Relaxed structures from a DFT study of interstitial H in amorphous In-Ga oxide (In:Ga = 1:5)

They can include metastable forms and reference structures, such as a clean host or a free molecule. Learned potentials proposed many of the starting structures, and made any amorphous part.

A periodic cell (Ga60HIn12O108, charge +1), relaxed in r2SCAN:
181
Lattice="13.1346 0 0 0 13.1346 0 0 0 13.1346" pbc="T T T"
O 9.366 1.796 0.192
O 6.655 9.56 0.188
Ga 0.556 6.514 0.447
O 1.011 12.63 0.461
Ga 2.162 9.46 0.58
O 11.638 10.887 0.629
Ga 10.443 7.501 0.725
O 9.344 9.027 0.749
O 7.687 4.544 0.972
O 8.667 11.542 1.051
Ga 3.167 2.134 1.195
Ga 0.07 3.358 1.153
O 4.592 7.295 1.172
O 1.84 7.702 1.157
O 6.878 0.707 1.406
In 6.406 2.918 1.6
O 0.157 5.16 1.622
O 3.489 0.381 1.815
Ga 10.101 2.181 1.804
O 4.367 3.277 1.948
In 5.526 9.062 1.87
Ga 5.196 12.805 1.871
O 1.523 2.483 1.963
Ga 1.977 12.425 1.976
O 11.803 2.693 2.088
O 9.988 6.289 2.063
O 2.317 10.572 2.114
O 11.67 8.202 2.194
Ga 8.252 12.856 2.244
Ga 11.739 10.046 2.279
Ga 8.596 10.114 2.294
Ga 8.674 5.092 2.419
Ga 3.193 7.202 2.49
O 5.405 11.055 2.457
O 9.599 0.751 2.938
O 9.457 3.535 2.945
O 2.706 5.484 2.943
O 7.436 8.804 2.91
O 10.191 10.448 3.217
O 12.987 10.595 3.405
O 1.357 0.027 3.537
Ga 3.871 4.141 3.55
Ga 10.949 7.121 3.488
O 4.409 8.329 3.479
Ga 1.47 9.87 3.62
O 7.873 11.595 3.582
O 5.561 0.167 3.714
O 6.627 3.079 3.673
In 0.769 5.293 3.685
Ga 1.342 1.95 3.764
O 7.723 5.876 3.784
O 1.815 8.068 3.784
In 11.168 3.789 4.161
O 11.917 5.763 4.171
Ga 6.122 11.572 4.154
Ga 7.972 7.677 4.299
O 2.951 2.739 4.37
O 0.182 3.346 4.351
O 4.905 5.201 4.555
O 9.762 7.923 4.597
Ga 6.599 4.671 4.661
Ga 9.805 0.803 4.818
Ga 10.212 10.691 5.024
In 6.258 1.496 5.147
O 11.228 1.89 5.12
Ga 5.041 8.652 5.16
O 5.111 10.508 5.338
O 1.784 10.566 5.326
Ga 1.523 12.519 5.315
O 8.319 1.664 5.515
O 1.323 6.014 5.549
Ga 2.226 7.604 5.506
O 6.657 7.876 5.576
O 1.176 1.313 5.663
O 9.84 12.363 5.717
O 9.825 4.44 5.78
O 11.55 9.668 5.871
O 3.272 13.067 5.932
Ga 3.085 1.932 6.08
Ga 12.775 2.26 6.132
O 8.901 9.916 6.145
O 6.4 12.573 6.147
O 3.843 7.803 6.248
O 13.062 12.027 6.226
O 4.843 2.401 6.374
O 7.12 4.208 6.406
Ga 0.15 10.125 6.359
Ga 8.697 3.184 6.498
Ga 4.634 11.968 6.495
Ga 10.232 8.497 6.642
Ga 0.12 6.614 6.848
O 1.015 8.334 6.798
O 11.505 6.982 6.863
O 12.21 3.845 6.957
O 9.022 7.074 6.962
In 8.169 11.708 7.006
Ga 10.228 5.655 7.111
H 12.946 4.419 7.417
O 3.794 5.204 7.478
O 2.205 2.83 7.552
In 7.206 7.606 7.618
O 12.507 1.431 7.82
In 5.499 3.959 7.766
Ga 12.83 12.775 7.861
O 9.428 2.42 8.007
Ga 4.233 6.991 7.955
O 0.601 5.399 8.069
Ga 2.236 4.604 8.207
O 5.427 8.518 8.205
O 4.377 11.368 8.205
O 6.614 1.923 8.276
O 0.125 10.078 8.299
O 10.299 9.216 8.53
O 5.936 6.032 8.603
O 1.386 12.836 8.574
O 7.369 10.524 8.746
O 3.628 0.736 8.81
Ga 1.931 1.502 8.816
In 11.367 2.97 8.774
O 10.18 4.891 8.772
Ga 1.464 8.82 8.822
O 8.528 12.815 8.758
O 2.701 7.373 8.88
O 11.479 12.084 8.892
Ga 8.225 1.478 9.009
Ga 5.577 10.163 8.958
Ga 11.67 10.261 9.207
Ga 5.166 1.532 9.344
Ga 2.897 11.998 9.326
O 8.099 7.324 9.54
O 2.53 10.103 9.715
O 4.919 3.328 9.78
Ga 9.569 8.302 9.976
O 2.222 4.734 10.056
Ga 8.224 11.53 10.112
O 0.636 7.828 10.203
O 1.116 2.175 10.261
O 12.276 4.227 10.27
Ga 6.726 6.36 10.262
Ga 10.864 5.367 10.416
O 10.955 1.685 10.481
Ga 11.198 13.01 10.486
Ga 2.032 6.531 10.58
O 10.931 7.185 10.552
O 5.121 10.178 10.73
O 5.481 0.571 10.84
O 8.225 1.777 10.835
O 11.61 9.844 11.005
Ga 0.797 3.954 11.076
O 7.104 4.773 11.116
O 9.787 12.027 11.069
O 2.666 12.533 11.102
Ga 3.454 9.419 11.165
O 8.732 9.434 11.217
Ga 12.418 8.225 11.352
Ga 5.453 3.814 11.493
O 3.327 7.588 11.472
O 12.687 12.661 11.48
O 7.27 11.852 11.636
Ga 9.751 2.445 11.659
O 9.866 4.321 11.727
O 6.256 7.376 11.743
Ga 4.04 0.248 11.929
In 1.106 0.931 11.953
O 1.052 5.712 12.021
In 7.073 0.739 12.284
O 4.406 5.032 12.265
Ga 5.824 10.864 12.315
Ga 8.329 5.098 12.46
Ga 7.789 8.354 12.476
O 0.833 9.739 12.499
O 3.08 1.701 12.559
O 0.342 2.878 12.577
Ga 4.629 6.771 12.558
In 9.877 10.703 12.636
O 6.034 2.546 12.719
O 8.902 6.84 12.677
Ga 13.098 11.335 12.71
O 12.091 7.328 12.936
O 3.761 9.88 12.93
O 5.114 12.402 13.108

A periodic cell (Ga60HIn12O108, charge +1), relaxed in HSE06:
181
Lattice="13.1346 0 0 0 13.1346 0 0 0 13.1346" pbc="T T T"
O 9.387 1.801 0.196
O 6.645 9.552 0.18
Ga 0.559 6.514 0.443
O 1.002 12.656 0.474
Ga 2.154 9.469 0.578
O 11.618 10.898 0.631
Ga 10.439 7.504 0.731
O 9.346 9.028 0.749
O 7.698 4.531 0.977
O 8.673 11.535 1.048
Ga 3.167 2.125 1.206
Ga 0.079 3.352 1.153
O 4.583 7.318 1.161
O 1.836 7.707 1.154
O 6.87 0.7 1.392
In 6.4 2.921 1.597
O 0.177 5.153 1.614
O 3.495 0.373 1.821
Ga 10.117 2.176 1.806
In 5.544 9.054 1.877
Ga 5.195 12.789 1.867
O 1.531 2.486 1.972
O 4.368 3.268 1.956
Ga 1.971 12.438 1.982
O 11.818 2.676 2.077
O 9.976 6.298 2.066
O 2.307 10.589 2.107
O 11.651 8.21 2.2
Ga 8.248 12.852 2.228
Ga 8.601 10.115 2.295
Ga 11.722 10.051 2.277
Ga 8.68 5.086 2.421
Ga 3.194 7.214 2.487
O 5.4 11.044 2.457
O 9.58 0.756 2.935
O 9.491 3.544 2.937
O 7.446 8.798 2.903
O 2.703 5.499 2.953
O 10.184 10.447 3.23
O 12.98 10.598 3.385
O 1.362 0.037 3.547
Ga 3.857 4.144 3.545
Ga 10.94 7.121 3.488
O 4.445 8.305 3.478
Ga 1.463 9.892 3.612
O 7.861 11.592 3.56
O 5.57 0.159 3.709
O 6.647 3.067 3.659
In 0.764 5.284 3.675
Ga 1.337 1.957 3.771
O 7.722 5.865 3.782
O 1.852 8.107 3.777
O 11.912 5.755 4.141
Ga 6.12 11.566 4.147
In 11.171 3.79 4.172
O 0.175 3.351 4.342
Ga 7.969 7.667 4.291
O 2.943 2.746 4.378
O 4.912 5.173 4.548
O 9.754 7.914 4.601
Ga 6.601 4.653 4.651
Ga 9.793 0.809 4.811
Ga 10.211 10.695 5.033
In 6.263 1.489 5.13
O 11.222 1.888 5.109
Ga 5.048 8.649 5.162
O 5.109 10.508 5.332
O 1.764 10.578 5.32
Ga 1.52 12.528 5.323
O 8.313 1.672 5.516
O 1.303 6.053 5.512
Ga 2.224 7.627 5.498
O 6.668 7.883 5.576
O 1.17 1.322 5.668
O 9.819 12.369 5.705
O 9.831 4.435 5.79
O 11.551 9.675 5.875
O 3.271 13.07 5.939
Ga 3.096 1.932 6.079
Ga 12.757 2.235 6.137
O 6.402 12.564 6.144
O 3.844 7.8 6.242
O 8.913 9.931 6.165
O 13.072 12.032 6.249
O 4.859 2.392 6.359
O 7.115 4.207 6.403
Ga 0.149 10.131 6.366
Ga 8.692 3.189 6.5
Ga 4.636 11.966 6.493
Ga 10.233 8.502 6.649
Ga 0.124 6.621 6.835
O 11.509 6.979 6.848
O 1.018 8.34 6.798
O 12.216 3.822 6.961
O 9.03 7.079 6.974
In 8.166 11.716 7.008
Ga 10.232 5.661 7.109
H 12.948 4.402 7.396
O 3.804 5.202 7.493
O 2.238 2.817 7.566
In 7.202 7.571 7.609
O 12.476 1.418 7.819
In 5.498 3.952 7.759
Ga 12.841 12.776 7.882
O 9.415 2.438 8.015
O 0.614 5.386 8.026
Ga 4.231 6.995 7.951
Ga 2.242 4.598 8.205
O 5.443 8.513 8.195
O 4.376 11.358 8.199
O 6.61 1.931 8.297
O 0.125 10.069 8.302
O 10.312 9.202 8.536
O 5.942 6.031 8.6
O 1.4 12.847 8.576
O 8.534 12.83 8.748
O 3.647 0.728 8.823
Ga 1.963 1.501 8.834
In 11.36 2.964 8.769
O 10.194 4.889 8.762
Ga 1.465 8.821 8.829
O 7.361 10.562 8.754
O 2.701 7.378 8.878
O 11.504 12.076 8.918
Ga 8.224 1.486 9.013
Ga 5.58 10.157 8.953
Ga 11.673 10.253 9.212
Ga 2.9 11.994 9.327
Ga 5.168 1.542 9.364
O 8.095 7.333 9.533
O 2.535 10.101 9.714
O 4.928 3.338 9.782
O 2.204 4.742 10.048
Ga 9.569 8.299 9.978
Ga 8.217 11.565 10.107
O 0.637 7.831 10.21
O 1.136 2.172 10.269
O 12.27 4.211 10.266
Ga 6.733 6.364 10.259
Ga 10.858 5.35 10.412
O 10.937 1.678 10.473
Ga 11.195 13.007 10.5
Ga 2.03 6.533 10.58
O 10.919 7.164 10.556
O 5.125 10.172 10.724
O 8.225 1.761 10.842
O 5.466 0.591 10.865
O 11.598 9.816 10.998
Ga 0.792 3.954 11.073
O 7.103 4.785 11.123
O 9.788 12.008 11.064
O 2.661 12.54 11.095
Ga 3.46 9.413 11.159
O 8.736 9.416 11.229
Ga 12.4 8.202 11.345
Ga 5.457 3.825 11.495
O 3.334 7.583 11.458
O 12.675 12.678 11.507
O 7.261 11.87 11.631
Ga 9.748 2.439 11.662
O 9.852 4.314 11.716
O 6.256 7.371 11.739
Ga 4.028 0.235 11.941
In 1.103 0.937 11.959
O 1.045 5.716 12.014
In 7.056 0.749 12.283
O 4.418 5.037 12.278
Ga 5.829 10.861 12.306
Ga 8.328 5.097 12.467
Ga 7.785 8.348 12.475
O 0.817 9.768 12.524
O 3.075 1.683 12.579
O 0.355 2.881 12.577
Ga 4.63 6.776 12.556
In 9.869 10.694 12.634
O 6.048 2.562 12.722
O 8.892 6.836 12.693
Ga 13.089 11.357 12.74
O 12.089 7.329 12.943
O 3.742 9.88 12.914
O 5.102 12.384 13.107

A periodic cell (Ga60HIn12O108, charge -1), relaxed in r2SCAN:
181
Lattice="13.1346 0 0 0 13.1346 0 0 0 13.1346" pbc="T T T"
O 9.125 1.788 0.245
O 6.762 9.644 0.193
O 1.066 12.734 0.399
Ga 0.518 6.763 0.53
Ga 2.327 9.517 0.641
Ga 10.453 7.538 0.721
O 9.445 9.087 0.747
O 11.94 10.809 0.749
O 11.857 2.259 0.947
Ga 3.194 2.103 1.021
O 7.708 4.572 1.019
O 8.85 11.589 1.002
O 4.571 7.303 1.14
Ga 0.069 3.446 1.321
O 1.833 7.86 1.287
O 6.854 0.711 1.397
In 6.407 2.946 1.552
O 0.06 5.345 1.574
Ga 10.238 2.102 1.692
O 3.526 0.407 1.788
O 1.558 2.306 1.795
In 5.473 9.116 1.757
Ga 5.21 12.801 1.845
O 4.343 3.245 1.876
Ga 1.984 12.537 1.937
O 9.976 6.355 2.058
O 2.127 10.658 2.112
Ga 8.3 12.892 2.144
O 11.73 8.201 2.233
Ga 8.635 10.138 2.223
Ga 8.803 5.016 2.414
Ga 3.224 7.204 2.532
Ga 11.825 10.028 2.465
O 5.332 11.063 2.466
O 9.864 3.571 2.821
O 7.405 8.826 2.776
O 9.65 0.748 2.897
O 2.617 5.499 2.877
O 10.21 10.489 3.255
O 13.078 3.39 3.359
Ga 3.798 4.164 3.431
O 4.351 8.445 3.424
O 7.848 11.604 3.45
O 1.274 0.059 3.475
Ga 10.874 7.203 3.51
Ga 1.26 2.011 3.637
O 6.774 3.072 3.593
In 0.664 5.434 3.646
O 5.53 0.163 3.691
Ga 1.677 9.809 3.687
O 7.849 5.804 3.794
O 1.832 7.98 3.907
O 13 10.164 3.876
Ga 7.876 7.66 4.145
Ga 6.124 11.565 4.117
O 2.794 2.891 4.334
O 4.956 5.241 4.27
O 11.836 5.891 4.28
O 9.62 8.146 4.437
In 11.162 3.839 4.456
Ga 6.602 4.652 4.599
Ga 9.803 0.621 4.785
In 6.271 1.513 5.067
O 11.227 1.72 5.081
Ga 4.964 8.632 5.148
Ga 9.877 10.297 5.083
O 2.013 10.752 5.226
Ga 1.565 12.603 5.247
O 5.125 10.506 5.331
O 1.122 1.422 5.517
O 8.343 1.576 5.463
O 6.611 7.839 5.467
O 1.23 5.891 5.646
Ga 2.032 7.524 5.704
O 9.751 12.156 5.664
Ga 0.046 10.167 5.921
O 3.26 0.044 5.968
Ga 3.067 2.027 6.017
O 12.612 3.785 5.964
O 9.757 4.428 5.972
O 11.374 9.553 6.003
O 13.065 12.052 6.103
O 6.357 12.636 6.085
Ga 12.643 1.981 6.244
O 4.841 2.49 6.198
O 3.785 7.68 6.17
O 8.419 9.975 6.219
O 7.059 4.127 6.331
Ga 4.61 11.987 6.425
Ga 8.627 3.082 6.535
O 0.957 8.648 6.69
Ga 13.031 5.356 6.811
O 9.202 7.233 6.961
Ga 10.789 8.172 7.043
In 8.09 11.877 7.037
O 11.645 6.512 7.241
O 3.731 5.128 7.436
Ga 9.964 5.567 7.426
In 7.504 8.402 7.374
O 2.419 2.661 7.677
In 5.482 3.957 7.76
O 12.755 1.248 7.901
Ga 4.291 6.971 7.888
Ga 12.925 12.429 7.896
O 5.472 8.595 8.002
O 9.261 2.436 8.063
H 11.208 3.736 8.06
O 4.508 11.499 8.184
O 6.433 1.909 8.323
O 0.567 4.65 8.312
O 0.019 10.327 8.258
Ga 2.362 4.443 8.411
O 1.475 12.693 8.527
Ga 1.393 8.935 8.553
O 5.766 5.996 8.652
O 2.647 7.378 8.672
O 10.44 9.159 8.652
Ga 1.786 1.376 8.841
O 7.364 10.5 8.776
O 8.444 12.84 8.838
O 11.421 12.148 8.941
Ga 8.1 1.524 9.045
Ga 5.529 10.133 8.981
O 9.497 5.23 9.125
In 12.235 2.981 9.214
O 3.464 0.715 9.32
Ga 11.694 10.343 9.348
Ga 2.979 11.912 9.27
O 7.928 7.644 9.363
O 2.602 10.038 9.437
Ga 5.043 1.595 9.481
O 4.809 3.399 9.816
O 0.57 7.949 9.978
Ga 9.499 8.258 9.991
Ga 6.734 6.479 10.11
O 0.854 2.177 10.207
O 2.298 4.96 10.212
Ga 8.244 11.502 10.17
Ga 10.646 5.316 10.506
Ga 2.119 6.855 10.45
Ga 11.199 13.092 10.527
O 10.849 7.173 10.604
O 11.076 1.765 10.705
O 12.258 4.515 10.703
O 5.091 10.167 10.742
O 5.492 0.595 10.905
O 8.224 1.782 10.859
O 7.058 4.913 11.091
O 11.773 9.889 11.14
O 2.99 11.873 11.148
O 9.847 12.019 11.109
Ga 12.378 8.101 11.208
O 8.823 9.487 11.226
Ga 3.227 9.854 11.244
Ga 0.868 4.506 11.331
O 3.323 7.904 11.411
Ga 5.408 3.976 11.482
O 12.732 12.723 11.493
O 7.272 11.883 11.646
O 6.284 7.472 11.667
Ga 3.982 0.097 11.844
Ga 9.707 2.448 11.752
O 9.773 4.311 11.887
O 1.087 6.243 12.014
In 0.778 1.289 12.184
O 4.378 5.215 12.243
In 7.057 0.784 12.308
O 1.295 9.938 12.32
Ga 5.832 10.871 12.293
O 2.974 1.531 12.413
Ga 7.789 8.418 12.428
Ga 8.233 5.164 12.481
Ga 4.596 6.98 12.452
O 5.993 2.659 12.68
O 0.808 3.321 12.704
O 8.879 6.897 12.672
In 10.128 10.691 12.666
Ga 0.144 11.355 12.655
O 12.087 7.531 12.938
O 3.988 9.869 13.114
O 5.128 12.41 13.103

A periodic cell (Ga60HIn12O108, charge -1), relaxed in HSE06:
181
Lattice="13.1346 0 0 0 13.1346 0 0 0 13.1346" pbc="T T T"
O 9.132 1.798 0.248
O 6.753 9.635 0.184
O 1.059 12.755 0.412
Ga 0.518 6.761 0.536
Ga 2.323 9.518 0.633
Ga 10.447 7.538 0.725
O 9.458 9.091 0.758
O 11.923 10.817 0.759
Ga 3.193 2.101 1.03
O 11.85 2.267 0.977
O 7.72 4.56 1.018
O 8.859 11.583 1.006
O 4.561 7.326 1.133
Ga 0.07 3.439 1.321
O 1.828 7.866 1.288
O 6.853 0.708 1.386
In 6.401 2.954 1.55
O 0.084 5.334 1.573
Ga 10.231 2.107 1.702
O 3.534 0.405 1.786
O 1.566 2.323 1.805
In 5.486 9.113 1.761
Ga 5.214 12.794 1.84
O 4.342 3.247 1.874
Ga 1.988 12.548 1.939
O 9.979 6.345 2.052
O 2.128 10.669 2.098
Ga 8.301 12.889 2.137
O 11.72 8.203 2.237
Ga 8.642 10.137 2.229
Ga 8.805 5.013 2.416
Ga 3.225 7.217 2.536
Ga 11.81 10.024 2.467
O 5.328 11.057 2.459
O 9.861 3.572 2.837
O 7.413 8.824 2.768
O 9.637 0.751 2.902
O 2.615 5.516 2.894
O 10.205 10.483 3.274
O 13.082 3.387 3.365
Ga 3.791 4.169 3.425
O 4.39 8.423 3.424
O 7.839 11.6 3.435
O 1.284 0.07 3.475
Ga 10.872 7.192 3.504
Ga 1.261 2.016 3.643
O 6.759 3.069 3.583
In 0.664 5.412 3.645
O 5.542 0.154 3.686
Ga 1.683 9.832 3.67
O 7.835 5.801 3.781
O 1.87 8.017 3.907
O 13.002 10.158 3.865
Ga 7.877 7.656 4.135
Ga 6.12 11.557 4.106
O 2.795 2.895 4.336
O 4.954 5.231 4.264
O 11.839 5.875 4.252
O 9.619 8.125 4.43
In 11.166 3.834 4.46
Ga 6.595 4.646 4.591
Ga 9.793 0.643 4.79
In 6.267 1.507 5.053
O 11.221 1.728 5.104
Ga 9.88 10.32 5.101
Ga 4.973 8.632 5.15
O 2.016 10.773 5.199
Ga 1.566 12.614 5.248
O 5.126 10.51 5.324
O 1.12 1.426 5.512
O 8.329 1.599 5.451
O 6.627 7.863 5.465
O 1.212 5.929 5.628
Ga 2.036 7.548 5.699
O 9.726 12.176 5.663
Ga 0.053 10.168 5.885
O 3.265 0.05 5.963
Ga 3.077 2.03 6.014
O 12.617 3.79 5.958
O 9.759 4.428 5.967
O 11.377 9.564 6.004
O 13.078 12.036 6.111
O 6.358 12.637 6.087
O 4.852 2.487 6.185
O 3.79 7.687 6.175
O 8.436 9.987 6.246
Ga 12.647 1.988 6.26
O 7.048 4.144 6.328
Ga 4.613 11.991 6.421
Ga 8.611 3.099 6.53
O 0.975 8.683 6.687
Ga 13.038 5.36 6.802
O 9.212 7.255 6.961
Ga 10.799 8.188 7.05
In 8.08 11.885 7.038
O 11.648 6.52 7.209
Ga 9.966 5.591 7.391
In 7.513 8.404 7.371
O 3.73 5.122 7.452
O 2.427 2.654 7.676
In 5.477 3.957 7.757
O 12.813 1.22 7.895
Ga 4.286 6.97 7.891
Ga 12.943 12.396 7.906
H 11.226 3.561 8.024
O 5.494 8.593 8.007
O 9.216 2.451 8.059
O 4.51 11.485 8.174
O 6.404 1.929 8.346
O 0.57 4.654 8.297
O 0.015 10.319 8.295
Ga 2.357 4.433 8.417
O 1.495 12.664 8.52
Ga 1.39 8.944 8.566
O 5.755 5.996 8.655
O 2.647 7.385 8.677
O 10.451 9.149 8.664
Ga 1.772 1.351 8.813
O 7.368 10.516 8.789
O 8.424 12.858 8.825
Ga 8.074 1.539 9.046
Ga 5.539 10.133 8.978
O 11.438 12.147 8.958
O 9.56 5.198 9.082
In 12.248 2.951 9.237
O 3.46 0.712 9.308
Ga 2.995 11.905 9.271
O 7.946 7.621 9.352
O 2.61 10.034 9.446
Ga 11.688 10.342 9.369
Ga 5.016 1.612 9.499
O 4.805 3.415 9.826
O 0.566 7.948 9.989
Ga 9.5 8.257 9.998
Ga 6.727 6.486 10.104
O 0.857 2.14 10.199
O 2.277 4.962 10.213
Ga 8.233 11.539 10.163
Ga 2.111 6.856 10.45
Ga 10.655 5.305 10.492
Ga 11.201 13.081 10.543
O 10.839 7.158 10.612
O 11.067 1.748 10.718
O 12.265 4.502 10.691
O 5.1 10.172 10.737
O 5.472 0.621 10.925
O 8.222 1.769 10.862
O 7.058 4.931 11.095
O 11.745 9.863 11.149
O 3.003 11.87 11.144
O 9.848 11.99 11.097
Ga 12.366 8.089 11.213
O 8.817 9.462 11.239
Ga 3.24 9.853 11.243
Ga 0.862 4.511 11.346
O 3.313 7.902 11.412
Ga 5.412 3.99 11.485
O 12.724 12.722 11.518
O 7.266 11.905 11.642
O 6.271 7.476 11.653
Ga 9.701 2.444 11.751
Ga 3.978 0.089 11.858
O 9.764 4.308 11.862
O 1.081 6.241 12.021
In 0.794 1.28 12.17
In 7.042 0.8 12.306
O 4.387 5.224 12.251
O 1.278 9.96 12.337
Ga 5.839 10.873 12.287
O 2.972 1.519 12.429
Ga 7.774 8.407 12.42
Ga 8.237 5.163 12.482
Ga 4.588 6.988 12.451
O 6.007 2.678 12.684
O 0.791 3.301 12.694
O 8.862 6.897 12.693
In 10.117 10.679 12.665
Ga 0.137 11.37 12.69
O 12.081 7.516 12.944
O 3.977 9.866 13.099
O 5.125 12.399 13.104

A periodic cell (Ga60HIn12O108, charge +1), relaxed in r2SCAN:
181
Lattice="13.1346 0 0 0 13.1346 0 0 0 13.1346" pbc="T T T"
O 9.337 1.742 0.139
O 6.644 9.564 0.172
Ga 0.584 6.51 0.418
O 1.06 12.615 0.442
Ga 2.164 9.435 0.563
Ga 10.47 7.529 0.698
O 9.373 9.055 0.716
O 11.661 10.916 0.689
O 7.671 4.605 0.946
Ga 0.125 3.357 1.102
O 8.679 11.544 1.065
Ga 3.193 2.114 1.157
O 4.601 7.314 1.159
O 1.834 7.699 1.198
O 6.878 0.698 1.386
In 6.419 2.934 1.548
O 0.153 5.153 1.6
Ga 10.057 2.134 1.732
O 3.496 0.37 1.809
Ga 5.204 12.801 1.838
O 1.554 2.48 1.924
O 11.789 2.659 1.947
O 4.389 3.251 1.925
In 5.578 9.033 1.888
O 9.991 6.3 2.026
Ga 2.002 12.388 1.972
O 2.291 10.526 2.115
O 11.663 8.203 2.199
Ga 11.758 10.045 2.333
Ga 8.626 10.104 2.287
Ga 8.219 12.838 2.26
Ga 8.667 5.119 2.39
O 5.41 11.046 2.422
Ga 3.215 7.213 2.518
O 9.59 0.744 2.918
O 9.461 3.534 2.863
O 2.73 5.478 2.917
O 7.497 8.756 2.873
O 10.191 10.443 3.259
O 1.353 0.037 3.498
Ga 3.902 4.142 3.514
Ga 10.933 7.111 3.473
O 4.391 8.37 3.469
O 13.01 10.516 3.481
O 6.676 3.067 3.637
In 0.794 5.381 3.646
O 7.857 11.571 3.595
O 5.568 0.155 3.687
Ga 1.407 1.95 3.726
Ga 1.51 9.801 3.667
In 11.305 3.714 3.82
O 7.821 5.863 3.85
O 1.797 7.979 3.892
O 11.874 5.706 4.133
Ga 6.089 11.549 4.134
O 0.233 3.368 4.246
O 3.001 2.74 4.35
Ga 7.985 7.691 4.341
O 4.969 5.214 4.471
Ga 6.641 4.648 4.647
O 9.799 7.958 4.612
Ga 9.833 0.808 4.79
O 11.21 1.98 5.048
In 6.241 1.497 5.115
Ga 10.161 10.634 5.078
Ga 4.967 8.636 5.189
O 5.067 10.52 5.332
O 1.84 10.646 5.298
Ga 1.515 12.547 5.28
O 8.323 1.617 5.515
O 1.168 1.357 5.611
O 1.19 5.893 5.607
O 6.666 8.019 5.569
Ga 2.068 7.505 5.689
O 9.849 12.361 5.696
O 11.555 9.68 5.918
O 3.264 13.128 5.905
O 9.89 4.395 6.05
Ga 3.111 1.973 6.079
Ga 12.792 2.334 6.066
O 6.36 12.603 6.136
O 3.799 7.695 6.216
O 13.062 12.053 6.213
H 10.853 4.086 6.308
O 8.807 9.947 6.25
O 4.877 2.436 6.375
O 7.17 4.188 6.393
Ga 0.206 10.156 6.39
Ga 4.588 11.988 6.46
Ga 8.642 3.074 6.588
Ga 10.445 8.382 6.66
O 12.193 3.953 6.83
Ga 12.965 5.713 6.862
O 8.961 7.209 6.915
O 1.074 8.502 6.852
O 11.47 6.777 6.967
In 8.146 11.834 6.974
O 3.799 5.192 7.416
Ga 9.94 5.775 7.39
O 2.194 2.855 7.524
In 7.465 8.445 7.553
O 12.478 1.496 7.731
In 5.524 4.035 7.765
Ga 12.815 12.825 7.838
Ga 4.329 6.981 7.933
O 9.505 2.35 8.031
O 5.454 8.59 8.087
O 6.709 1.879 8.223
O 4.333 11.419 8.18
Ga 2.296 4.609 8.257
O 0.815 5.633 8.324
O 0.137 10.181 8.338
O 10.355 9.195 8.521
O 1.377 12.895 8.542
O 5.863 6.026 8.642
Ga 1.473 8.784 8.726
O 7.321 10.462 8.68
O 3.658 0.77 8.783
Ga 1.98 1.535 8.8
In 11.453 3.01 8.783
O 8.512 12.737 8.807
O 10.1 4.859 8.931
O 2.861 7.454 8.945
Ga 5.47 10.188 8.938
O 11.467 12.145 8.896
Ga 8.279 1.419 9.037
Ga 11.687 10.307 9.203
Ga 5.23 1.528 9.277
Ga 2.839 11.989 9.3
O 8.132 7.477 9.431
O 5.016 3.315 9.745
O 2.519 10.112 9.678
Ga 9.653 8.308 10.015
O 2.374 4.691 10.126
Ga 6.791 6.449 10.139
Ga 8.239 11.402 10.145
O 1.095 2.182 10.216
O 0.706 7.894 10.215
O 12.317 4.25 10.269
O 10.982 1.716 10.486
Ga 10.918 5.384 10.521
Ga 2.06 6.533 10.507
Ga 11.192 13.034 10.508
O 11 7.199 10.581
O 5.102 10.136 10.71
O 5.515 0.572 10.79
O 8.241 1.793 10.826
O 7.184 4.85 11.034
O 11.578 9.866 11.007
Ga 0.866 3.969 11.051
Ga 3.421 9.366 11.11
O 9.767 12.076 11.108
O 2.657 12.574 11.06
O 8.743 9.511 11.166
Ga 5.558 3.85 11.436
Ga 12.541 8.333 11.402
O 3.307 7.564 11.538
O 12.678 12.667 11.505
Ga 9.756 2.473 11.644
O 7.226 11.809 11.609
O 6.294 7.403 11.68
O 9.915 4.336 11.821
Ga 4.063 0.266 11.862
In 1.129 0.925 11.914
O 1.056 5.724 11.982
In 7.098 0.707 12.254
O 4.55 5.008 12.341
Ga 5.756 10.843 12.307
Ga 8.334 5.157 12.432
Ga 7.785 8.396 12.426
O 3.104 1.703 12.523
O 0.391 2.879 12.537
Ga 4.681 6.769 12.538
O 0.775 9.708 12.513
O 8.932 6.897 12.62
O 6.119 2.556 12.665
In 9.922 10.74 12.655
Ga 13.103 11.349 12.741
O 12.129 7.357 12.936
O 3.709 9.931 12.859
O 5.102 12.418 13.074
